Relaxed surfaces of Ba2TaGaO6 (P-3m1)

Miller indices refer to the conventional cell with roughly a = 5.8 Å, c = 14.1 Å. A slab's termination, or an adsorbate's site, needn't be the most stable one. Unless it was free, the lattice is the bulk crystal's, which may come from another functional.

A (11-20) slab (24 Ba, 12 Ga, 72 O and 12 Ta atoms), relaxed in r2SCAN:
120
Lattice="10.0002 0 0 0 14.0937 0 0 0 27.356" pbc="T T F"
O 0.943 6.003 7.961
O 9.057 8.091 7.961
O 5.859 1.275 8.226
O 2.593 3.455 8.177
O 7.407 10.638 8.177
O 4.141 12.818 8.226
Ta 1.818 4.932 9.119
Ta 8.183 9.161 9.119
Ba 8.587 5.75 9.218
O 3.576 5.987 9.166
O 6.424 8.107 9.166
Ba 1.413 8.343 9.218
Ta 5 0 9.275
Ba 8.198 1.397 9.433
Ba 4.945 3.419 9.372
O 0.304 3.561 9.362
O 9.696 10.533 9.362
Ba 5.055 10.674 9.372
Ba 1.802 12.697 9.433
O 3.311 1.07 9.525
O 6.689 13.023 9.525
Ga 1.873 2.296 9.588
Ga 8.127 11.798 9.588
Ga 5 7.047 9.684
O 0.782 1.098 10.632
O 9.218 12.996 10.632
O 7.48 3.645 10.716
O 0.965 5.955 10.728
O 9.035 8.139 10.728
O 2.52 10.449 10.716
O 2.579 3.579 10.815
O 5.913 5.881 10.762
O 4.087 8.213 10.762
O 7.421 10.514 10.815
O 5.82 1.133 10.946
O 4.18 12.96 10.946
Ta 0 0 12.13
O 8.381 1.145 12.157
Ba 0.108 3.595 12.154
Ta 6.771 4.806 12.178
O 8.454 5.853 12.218
Ga 0 7.047 12.186
O 1.546 8.241 12.218
Ta 3.23 9.288 12.178
Ba 9.892 10.499 12.154
O 1.619 12.949 12.157
Ba 3.442 1.385 12.274
Ga 6.658 2.058 12.326
O 5.247 3.535 12.255
Ba 3.338 5.668 12.275
Ba 6.662 8.425 12.275
O 4.753 10.559 12.255
Ga 3.342 12.036 12.326
Ba 6.558 12.708 12.274
O 7.547 3.475 13.434
O 2.453 10.619 13.434
O 0.858 1.143 13.502
O 9.143 12.951 13.502
O 5.936 5.901 13.634
O 4.064 8.192 13.634
O 0.936 5.901 13.722
O 9.064 8.192 13.722
O 5.858 1.143 13.854
O 2.547 3.475 13.922
O 7.453 10.619 13.922
O 4.142 12.951 13.854
Ga 1.658 2.058 15.03
Ga 8.342 12.036 15.03
Ba 8.442 1.385 15.082
O 0.247 3.535 15.101
Ba 8.338 5.668 15.081
O 3.454 5.853 15.138
O 6.546 8.241 15.138
Ba 1.662 8.425 15.081
O 9.753 10.559 15.101
Ba 1.558 12.708 15.082
Ta 5 0 15.226
O 3.381 1.145 15.199
Ba 5.108 3.595 15.202
Ta 1.77 4.806 15.178
Ga 5 7.047 15.17
Ta 8.23 9.288 15.178
Ba 4.892 10.499 15.202
O 6.62 12.949 15.199
O 0.82 1.133 16.41
O 9.18 12.96 16.41
O 7.579 3.579 16.541
O 2.421 10.514 16.541
O 2.48 3.645 16.64
O 0.913 5.881 16.594
O 5.965 5.955 16.628
O 4.035 8.139 16.628
O 9.087 8.213 16.594
O 7.52 10.449 16.64
O 5.782 1.098 16.724
O 4.218 12.996 16.724
Ga 0 7.047 17.672
O 8.311 1.07 17.831
Ga 6.873 2.296 17.768
Ga 3.127 11.798 17.768
O 1.689 13.023 17.831
Ba 3.198 1.397 17.923
Ba 6.803 12.697 17.923
Ba 9.945 3.419 17.984
O 5.304 3.561 17.994
O 4.696 10.533 17.994
Ba 0.055 10.674 17.984
Ta 0 0 18.081
Ba 3.587 5.75 18.138
Ba 6.413 8.343 18.138
Ta 6.818 4.932 18.237
O 8.576 5.987 18.19
O 1.424 8.107 18.19
Ta 3.182 9.161 18.237
O 0.859 1.275 19.13
O 9.141 12.818 19.13
O 7.594 3.455 19.179
O 2.407 10.638 19.179
O 5.943 6.003 19.395
O 4.057 8.091 19.395

A (11-20) slab (24 Ba, 12 Ga, 72 O and 12 Ta atoms), relaxed in r2SCAN with the first 48 atoms held:
120
Lattice="10.0002 0 0 0 14.0937 0 0 0 27.2404" pbc="T T F"
Ta 5 0 12.252
O 3.359 1.136 12.252
Ba 8.334 1.44 12.252
Ga 1.667 2.11 12.252
O 0.149 3.539 12.252
Ba 5 3.536 12.252
Ta 1.667 4.853 12.252
Ba 8.334 5.703 12.252
O 3.338 5.906 12.252
Ga 5 7.047 12.252
O 6.662 8.188 12.252
Ba 1.667 8.391 12.252
Ta 8.334 9.24 12.252
Ba 5 10.558 12.252
O 9.851 10.555 12.252
Ga 8.334 11.984 12.252
Ba 1.667 12.654 12.252
O 6.641 12.958 12.252
O 2.426 3.539 13.567
O 7.575 10.555 13.567
O 0.821 1.136 13.718
O 5.821 1.136 13.674
O 0.831 5.906 13.7
O 5.831 5.906 13.692
O 4.169 8.188 13.692
O 9.169 8.188 13.7
O 4.18 12.958 13.674
O 9.18 12.958 13.718
O 7.426 3.539 13.825
O 2.575 10.555 13.825
Ta 0 0 15.139
O 8.359 1.136 15.139
Ba 3.333 1.44 15.139
Ga 6.667 2.11 15.139
Ba 0 3.536 15.139
O 5.149 3.539 15.139
Ta 6.667 4.853 15.139
Ba 3.333 5.703 15.139
O 8.339 5.906 15.139
Ga 0 7.047 15.139
O 1.662 8.188 15.139
Ba 6.667 8.391 15.139
Ta 3.333 9.24 15.139
Ba 0 10.558 15.139
O 4.851 10.555 15.139
Ga 3.333 11.984 15.139
Ba 6.667 12.654 15.139
O 1.641 12.958 15.139
O 5.384 0.526 7.856
O 4.617 13.568 7.856
O 5.775 5.934 8.088
O 4.226 8.16 8.088
O 0.812 1.305 8.26
O 7.424 3.444 8.269
O 0.862 5.768 8.292
O 9.138 8.325 8.292
O 2.576 10.649 8.269
O 9.188 12.789 8.26
Ba 3.297 5.811 9.023
Ba 6.703 8.283 9.023
Ba 9.864 3.577 9.208
Ba 0.136 10.517 9.208
Ta 0 0 9.318
Ba 3.208 1.419 9.347
Ta 6.627 4.904 9.312
Ga 0 7.047 9.348
Ta 3.373 9.19 9.312
Ba 6.792 12.674 9.347
O 8.245 1.014 9.534
O 5.16 3.384 9.457
O 8.262 5.893 9.546
O 1.739 8.201 9.546
O 4.84 10.709 9.457
O 1.756 13.079 9.534
Ga 6.778 2.204 9.587
Ga 3.223 11.89 9.587
O 0.774 1.116 10.947
O 5.803 1.102 10.882
O 2.42 3.541 10.934
O 7.422 3.49 10.88
O 5.783 5.81 10.919
O 0.8 5.94 10.945
O 9.2 8.154 10.945
O 4.217 8.284 10.919
O 2.578 10.604 10.88
O 7.581 10.553 10.934
O 4.197 12.992 10.882
O 9.226 12.977 10.947
O 0.807 1.122 16.573
O 7.374 3.51 16.566
O 2.626 10.583 16.566
O 9.194 12.972 16.573
O 0.808 5.837 16.699
O 5.832 5.889 16.698
O 4.168 8.205 16.698
O 9.192 8.257 16.699
O 5.934 1.138 16.803
O 4.066 12.956 16.803
O 2.782 3.906 16.88
O 7.218 10.188 16.88
Ta 5 0 17.937
Ba 8.735 1.515 17.91
Ba 8.414 5.897 17.935
Ba 1.586 8.196 17.935
Ba 1.265 12.579 17.91
Ba 4.924 3.57 18.033
Ga 5 7.047 18.041
Ba 5.077 10.523 18.033
Ta 1.577 4.568 18.226
Ta 8.423 9.526 18.226
O 9.886 3.777 18.437
O 0.114 10.317 18.437
O 3.886 1.05 18.927
O 6.114 13.044 18.927
O 1.947 6.084 19.179
O 8.053 8.01 19.179
O 2.565 3.394 19.469
O 7.435 10.699 19.469
Ga 2.008 1.658 19.688
Ga 7.992 12.435 19.688

A (10-12) slab (18 Ba, 9 Ga, 54 O and 9 Ta atoms), relaxed in r2SCAN:
90
Lattice="5.7736 0 0 0 17.2811 0 0 0 29.4354" pbc="T T F"
O 1.396 6.088 8.068
O 4.377 6.088 8.068
Ba 0 8.289 8.571
O 2.887 8.467 8.747
O 0 11.14 8.667
Ba 2.887 11.159 8.703
Ta 2.887 6.439 9.051
O 2.887 4.509 10.041
Ba 0 5.007 10.066
Ta 0 11.416 10.525
O 1.498 12.823 10.505
O 4.276 12.823 10.505
O 1.571 7.141 10.656
O 4.203 7.141 10.656
O 1.449 10.052 10.72
O 4.324 10.052 10.72
Ga 2.887 14.129 10.708
O 1.583 15.747 10.692
O 4.191 15.747 10.692
Ga 2.887 8.635 10.788
O 2.887 1.066 10.998
Ga 2.887 2.956 11.042
Ba 0 0.718 11.143
Ta 2.887 16.543 11.89
O 1.357 3.147 12.04
O 4.417 3.147 12.04
Ba 0 8.375 12.495
Ba 0 14.374 12.472
O 0 11.512 12.625
O 2.887 14.531 12.58
Ba 2.887 5.775 12.695
O 2.887 8.598 12.753
Ba 2.887 11.593 12.779
O 0 5.563 12.867
O 1.457 16.948 13.241
O 4.316 16.948 13.241
Ta 0 3.663 13.456
O 0 1.836 14.243
Ba 2.887 1.955 14.342
Ga 0 11.242 14.509
O 1.355 4.269 14.697
O 4.419 4.269 14.697
O 1.47 7.19 14.739
O 4.303 7.19 14.739
Ta 2.887 8.601 14.718
O 1.47 10.011 14.696
O 4.303 10.011 14.696
O 1.355 12.932 14.738
O 4.419 12.932 14.738
Ga 0 17.241 14.718
Ga 0 5.959 14.926
Ba 2.887 15.247 15.093
O 0 15.365 15.192
Ta 0 13.539 15.98
O 1.457 0.253 16.194
O 4.316 0.253 16.194
O 0 11.638 16.568
Ba 2.887 5.609 16.656
O 2.887 8.603 16.683
Ba 2.887 11.426 16.741
O 0 5.69 16.81
O 2.887 2.671 16.856
Ba 0 8.826 16.94
Ba 0 2.827 16.963
O 1.357 14.055 17.396
O 4.417 14.055 17.396
Ta 2.887 0.658 17.545
Ba 0 16.484 18.292
Ga 2.887 14.245 18.393
O 2.887 16.136 18.437
Ga 2.887 8.567 18.647
O 1.583 1.454 18.743
O 4.191 1.454 18.743
Ga 2.887 3.072 18.727
O 1.449 7.149 18.715
O 4.324 7.149 18.715
O 1.571 10.061 18.779
O 4.203 10.061 18.779
O 1.498 4.378 18.93
O 4.276 4.378 18.93
Ta 0 5.786 18.911
Ba 0 12.195 19.369
O 2.887 12.692 19.394
Ta 2.887 10.762 20.385
Ba 2.887 6.043 20.732
O 2.887 8.735 20.688
O 0 6.061 20.768
Ba 0 8.912 20.864
O 1.396 11.113 21.367
O 4.377 11.113 21.367

A (10-11) slab (18 Ba, 9 Ga, 54 O and 9 Ta atoms), relaxed in r2SCAN with the first 33 atoms held:
90
Lattice="5.7736 0 0 2.8868 14.9544 0 0 0 29.6331" pbc="T T F"
O 5.774 13.804 12.183
Ba 2.887 14.082 12.308
Ga 2.887 4.969 12.612
Ba 5.774 10.811 12.916
O 2.887 11.089 13.042
Ba 5.774 3.146 13.734
O 2.887 3.338 13.797
O 1.448 5.767 13.777
O 4.326 5.767 13.777
Ba 2.887 8.278 13.786
O 1.573 0.802 13.866
O 4.201 0.802 13.866
O 5.774 8.226 13.926
Ga 5.774 14.156 14.103
O 4.308 12.956 14.575
O 7.239 12.956 14.575
Ta 5.774 6.479 14.917
Ta 2.887 1.788 15.021
Ta 2.887 11.611 14.969
O 4.308 10.266 15.362
O 7.239 10.266 15.362
Ga 5.774 9.065 15.834
O 2.887 0.041 16.011
O 5.774 4.929 16.14
O 4.459 7.465 16.071
O 7.088 7.465 16.071
O 1.439 2.5 16.16
O 4.335 2.5 16.16
Ba 2.887 5.121 16.203
Ba 2.887 14.943 16.151
O 2.887 12.133 16.895
Ba 5.774 12.41 17.021
Ga 5.774 3.298 17.325
Ga 5.774 6.627 8.137
O 5.774 12.537 8.451
Ba 2.887 12.589 8.453
Ba 2.887 4.594 8.998
O 4.346 7.476 8.957
O 7.202 7.476 8.957
O 5.774 5.019 9.069
O 2.887 9.995 9.12
O 1.296 2.44 9.229
O 4.478 2.44 9.229
Ba 5.774 9.994 9.164
Ga 5.774 0.946 9.617
O 4.272 14.58 9.792
O 7.275 14.58 9.792
Ta 2.887 8.203 10.07
Ta 5.774 13.308 10.201
Ta 5.774 3.48 10.301
O 4.334 11.951 10.671
O 7.213 11.951 10.671
O 4.206 9.152 11.246
O 7.342 9.152 11.246
Ga 2.887 10.756 11.162
O 2.887 6.649 11.286
O 5.774 1.742 11.389
O 1.47 4.218 11.392
O 4.304 4.218 11.392
Ba 2.887 1.632 11.466
Ba 5.774 6.82 11.572
Ba 2.887 9.227 17.627
O 5.774 9.394 17.741
O 5.774 1.654 18.504
O 1.42 4.117 18.477
O 4.354 4.117 18.477
O 2.887 6.649 18.494
Ba 2.887 1.478 18.564
Ba 5.774 6.645 18.587
O 4.205 14.032 18.555
O 7.343 14.032 18.555
Ga 2.887 12.526 18.793
O 4.329 11.275 19.206
O 7.218 11.275 19.206
Ta 2.887 4.74 19.659
Ta 5.774 9.992 19.755
Ta 5.774 0.137 19.852
O 4.277 8.708 20.159
O 7.27 8.708 20.159
Ga 2.887 7.378 20.263
O 1.612 5.904 20.672
O 4.162 5.904 20.672
O 2.887 13.23 20.732
O 1.422 0.814 20.817
O 4.352 0.814 20.817
O 2.887 3.323 20.806
Ba 5.774 13.466 20.807
Ba 5.774 3.32 20.967
Ba 2.887 10.686 21.473
O 5.774 10.79 21.472

A (10-10) slab (18 Ba, 9 Ga, 54 O and 9 Ta atoms), relaxed in r2SCAN with the first 44 atoms held:
90
Lattice="5.7736 0 0 0 14.0937 0 0 0 31.5848" pbc="T T F"
O 1.314 10.555 12.751
O 4.459 10.555 12.751
O 1.573 3.539 12.9
O 4.201 3.539 12.9
Ga 2.887 2.11 13.659
Ta 2.887 4.853 13.659
O 0 8.188 13.664
Ba 2.887 8.391 13.659
Ba 2.887 12.654 13.659
O 0 12.958 13.685
O 1.421 1.136 14.505
O 4.352 1.136 14.505
O 1.439 5.906 14.495
O 4.335 5.906 14.495
O 2.887 3.539 15.177
Ta 0 0 15.326
Ba 0 3.536 15.326
Ga 0 7.047 15.326
Ba 0 10.558 15.326
O 2.887 10.555 15.475
O 1.421 12.958 16.146
O 4.352 12.958 16.146
O 1.439 8.188 16.156
O 4.335 8.188 16.156
O 0 1.136 16.967
Ba 2.887 1.44 16.992
Ba 2.887 5.703 16.992
O 0 5.906 16.987
Ta 2.887 9.24 16.992
Ga 2.887 11.984 16.992
O 1.573 10.555 17.751
O 4.201 10.555 17.751
O 1.314 3.539 17.9
O 4.459 3.539 17.9
Ga 0 2.11 18.659
Ta 0 4.853 18.659
O 2.887 8.188 18.664
Ba 0 8.391 18.659
Ba 0 12.654 18.659
O 2.887 12.958 18.685
O 1.466 1.136 19.505
O 4.308 1.136 19.505
O 1.448 5.906 19.495
O 4.326 5.906 19.495
O 1.236 3.516 8.088
O 4.538 3.516 8.088
Ga 0 2.164 8.76
Ta 0 4.824 8.858
O 1.468 5.966 9.5
O 4.306 5.966 9.5
O 1.444 1.137 9.557
O 4.33 1.137 9.557
Ba 2.887 3.594 10.109
O 0 3.711 10.39
Ga 2.887 6.923 10.437
Ta 2.887 0.159 10.462
O 0 10.586 10.495
Ba 2.887 10.554 10.466
O 1.514 8.212 11.144
O 4.26 8.212 11.144
O 1.549 12.958 11.108
O 4.225 12.958 11.108
Ta 0 9.234 11.901
Ga 0 12 11.885
O 2.887 1.175 11.998
Ba 0 1.495 12.047
O 2.887 5.894 12.016
Ba 0 5.797 12.056
Ta 2.887 0.027 20.337
O 0 3.567 20.263
Ba 2.887 3.583 20.322
Ba 2.887 10.531 20.304
Ga 2.887 7.043 20.382
O 0 10.653 20.596
O 1.426 8.226 21.137
O 4.348 8.226 21.137
O 1.499 12.953 21.137
O 4.275 12.953 21.137
O 2.887 1.18 21.907
Ba 0 5.926 21.888
Ba 0 1.112 21.958
O 2.887 5.932 21.968
Ga 0 12.007 22.025
Ta 0 9.288 22.157
O 1.398 10.462 22.862
O 4.375 10.462 22.862
O 0 7.959 23.54
Ba 2.887 8.172 23.46
Ba 2.887 12.586 23.506
O 0 13.147 23.474

A (10-11) slab (36 Ba, 18 Ga, 108 O and 18 Ta atoms), relaxed in r2SCAN:
180
Lattice="11.5473 0 0 2.8868 14.9544 0 0 0 29.937" pbc="T T F"
O 5.76 12.455 8.469
O 11.564 12.527 8.465
Ba 2.9 12.578 8.475
Ba 8.65 12.579 8.471
Ga 11.561 6.629 8.567
O 11.596 4.9 8.804
O 10.073 7.511 8.794
O 1.479 7.553 8.769
Ba 3.079 4.737 8.991
Ba 8.445 4.773 8.978
O 4.278 7.487 9.032
O 7.278 7.472 9.025
Ba 5.77 9.811 9.082
O 1.303 2.392 9.239
O 10.251 2.428 9.233
O 5.758 4.922 9.184
O 2.877 10.037 9.166
O 8.679 10.026 9.155
Ba 11.551 10.018 9.224
O 4.463 2.379 9.289
O 7.069 2.397 9.283
Ga 11.572 0.921 9.634
Ga 5.751 0.906 9.681
O 4.274 14.535 9.805
O 7.269 14.513 9.78
O 10.048 14.56 9.772
O 13.054 14.588 9.79
Ta 2.945 8.196 10.062
Ta 8.601 8.2 10.058
Ta 11.545 3.467 10.248
Ta 5.776 13.24 10.203
Ta 11.548 13.326 10.195
Ta 5.772 3.459 10.315
O 4.329 11.937 10.743
O 7.219 11.93 10.731
O 10.118 11.986 10.723
O 12.988 11.996 10.73
Ga 2.851 10.727 11.153
Ga 8.7 10.727 11.155
O 10.109 4.26 11.344
O 2.799 6.638 11.286
O 8.737 6.641 11.292
Ba 5.769 6.757 11.346
O 4.194 9.136 11.279
O 7.35 9.137 11.27
O 10.018 9.197 11.291
O 13.074 9.198 11.292
Ba 2.887 1.629 11.402
Ba 8.66 1.66 11.355
O 11.546 1.76 11.401
O 1.448 4.232 11.366
O 7.262 4.17 11.448
O 5.765 1.623 11.461
O 4.278 4.157 11.464
Ba 11.548 6.924 11.713
O 5.777 13.848 12.174
O 11.549 13.889 12.172
Ba 2.892 14.042 12.361
Ba 8.656 14.037 12.371
Ga 2.865 4.969 12.587
Ga 8.68 5.002 12.561
Ba 5.774 10.829 12.912
Ba 11.548 10.859 12.945
O 2.891 11.035 13.068
O 8.655 11.035 13.068
Ba 5.745 3.132 13.739
Ba 11.577 3.157 13.732
O 4.312 5.79 13.716
O 7.241 5.797 13.708
O 10.108 5.787 13.747
Ba 2.904 8.272 13.745
Ba 8.643 8.277 13.747
O 2.861 3.331 13.843
O 8.695 3.355 13.779
O 1.432 5.775 13.76
O 1.567 0.795 13.924
O 4.197 0.792 13.939
O 7.343 0.816 13.894
O 9.996 0.818 13.883
O 5.784 8.239 13.868
O 11.538 8.249 13.944
Ga 5.773 14.167 14.086
Ga 11.548 14.154 14.092
O 10.08 12.945 14.547
O 13.017 12.946 14.541
O 4.312 12.949 14.556
O 7.233 12.947 14.564
Ta 5.781 6.496 14.853
Ta 8.672 1.802 14.954
Ta 11.536 6.465 14.983
Ta 2.897 11.611 14.966
Ta 8.65 11.611 14.971
Ta 2.879 1.771 15.084
O 4.315 10.274 15.373
O 7.235 10.273 15.381
O 10.077 10.275 15.396
O 13.014 10.277 15.39
Ga 11.547 9.068 15.845
Ga 5.774 9.055 15.851
O 8.67 0.018 15.993
O 4.463 7.475 15.998
O 7.094 7.472 16.013
O 12.865 7.451 16.043
O 2.877 0.028 16.07
O 5.8 4.936 16.094
O 10.212 7.449 16.054
O 1.42 2.47 16.229
O 4.348 2.477 16.222
O 7.229 2.492 16.177
O 10.099 2.48 16.19
O 11.513 4.912 16.158
Ba 2.916 5.135 16.198
Ba 8.631 5.11 16.205
Ba 2.904 14.945 16.19
Ba 8.644 14.95 16.192
O 2.892 12.187 16.869
O 8.656 12.186 16.869
Ba 5.774 12.393 17.025
Ba 11.546 12.362 16.992
Ga 5.796 3.298 17.35
Ga 11.527 3.265 17.376
Ba 2.891 9.184 17.566
Ba 8.655 9.179 17.576
O 11.545 9.333 17.765
O 5.771 9.373 17.763
Ba 8.66 1.343 18.225
O 1.398 4.097 18.489
O 4.382 4.11 18.473
O 8.662 6.507 18.536
O 2.896 6.644 18.476
Ba 5.773 6.638 18.535
Ba 2.891 1.51 18.591
O 11.471 1.626 18.645
O 7.212 4.035 18.571
O 10.098 4.007 18.594
Ba 11.548 6.607 18.582
O 10.02 14.024 18.645
O 13.077 14.025 18.646
O 5.861 1.629 18.651
O 4.197 14.084 18.667
O 7.353 14.086 18.658
Ga 2.847 12.494 18.782
Ga 8.697 12.494 18.784
O 10.107 11.225 19.207
O 12.976 11.235 19.214
O 4.328 11.292 19.206
O 7.219 11.284 19.194
Ta 2.889 4.808 19.622
Ta 8.663 4.8 19.689
Ta 11.546 9.896 19.742
Ta 5.771 9.982 19.734
Ta 0.059 0.067 19.879
Ta 5.716 0.071 19.875
O 10.041 8.633 20.147
O 7.273 8.686 20.132
O 4.279 8.708 20.157
O 13.047 8.661 20.165
Ga 8.636 7.346 20.303
Ga 2.909 7.361 20.256
O 4.198 5.888 20.648
O 9.957 5.839 20.704
O 1.592 5.87 20.654
O 7.358 5.875 20.698
Ba 11.544 13.203 20.713
O 2.903 3.345 20.753
O 2.868 13.196 20.782
O 8.67 13.185 20.771
O 1.382 0.795 20.912
O 4.382 0.78 20.905
Ba 5.582 3.53 20.947
Ba 5.777 13.411 20.855
Ba 11.763 3.494 20.959
O 10.135 0.757 21.143
O 8.611 3.367 21.133
O 7.181 0.714 21.168
Ga 8.647 1.638 21.37
Ba 2.897 10.643 21.466
Ba 8.647 10.643 21.462
O 11.53 10.694 21.472
O 5.788 10.767 21.468
